Relaxed crystal structures

Ni24Ge8C (Pm-3m), no spin, relaxed in r2SCAN:
{"group": "Pm-3m", "cell": {"a": 7.125}, "sites": [["C", "1a", 0, 0, 0], ["Ni", "6e", 0.2574, 0, 0], ["Ni", "12h", 0.2511, 0.5, 0], ["Ni", "6f", 0.2501, 0.5, 0.5], ["Ge", "8g", 0.2561, 0.2561, 0.2561]]}

Ni24Ge8N (Pm-3m), no spin, relaxed in r2SCAN:
{"group": "Pm-3m", "cell": {"a": 7.131}, "sites": [["N", "1a", 0, 0, 0], ["Ni", "6e", 0.2568, 0, 0], ["Ni", "12h", 0.251, 0.5, 0], ["Ni", "6f", 0.2503, 0.5, 0.5], ["Ge", "8g", 0.2567, 0.2567, 0.2567]]}

Ni24Ge8C (P4/mmm), no spin, relaxed in r2SCAN:
{"group": "P4/mmm", "cell": {"a": 7.085, "c": 7.219}, "sites": [["C", "1a", 0, 0, 0], ["Ge", "2g", 0, 0, 0.2897], ["Ge", "2h", 0.5, 0.5, 0.2488], ["Ge", "4i", 0, 0.5, 0.2518], ["Ni", "4l", 0.2596, 0, 0], ["Ni", "4m", 0.2608, 0, 0.5], ["Ni", "4n", 0.2508, 0.5, 0], ["Ni", "4o", 0.2536, 0.5, 0.5], ["Ni", "8r", 0.2518, 0.2518, 0.2505]]}

Ni24Ge8N (P4/mmm), no spin, relaxed in r2SCAN:
{"group": "P4/mmm", "cell": {"a": 7.089, "c": 7.21}, "sites": [["N", "1a", 0, 0, 0], ["Ge", "2g", 0, 0, 0.2898], ["Ge", "2h", 0.5, 0.5, 0.2495], ["Ge", "4i", 0, 0.5, 0.2512], ["Ni", "4l", 0.2618, 0, 0], ["Ni", "4m", 0.2614, 0, 0.5], ["Ni", "4n", 0.252, 0.5, 0], ["Ni", "4o", 0.254, 0.5, 0.5], ["Ni", "8r", 0.2507, 0.2507, 0.251]]}

Ni5Ge3 (C2/c), relaxed in revTPSS:
{"group": "C2/c", "cell": {"a": 10.648, "b": 6.644, "c": 6.263, "beta": 120.75}, "sites": [["Ni", "4c", 0.25, 0.25, 0], ["Ni", "8f", 0.0755, 0.249, 0.1511], ["Ni", "8f", 0.1738, 0.4133, 0.5864], ["Ge", "4e", 0, 0.6066, 0.25], ["Ge", "8f", 0.1475, 0.0645, 0.5462]]}
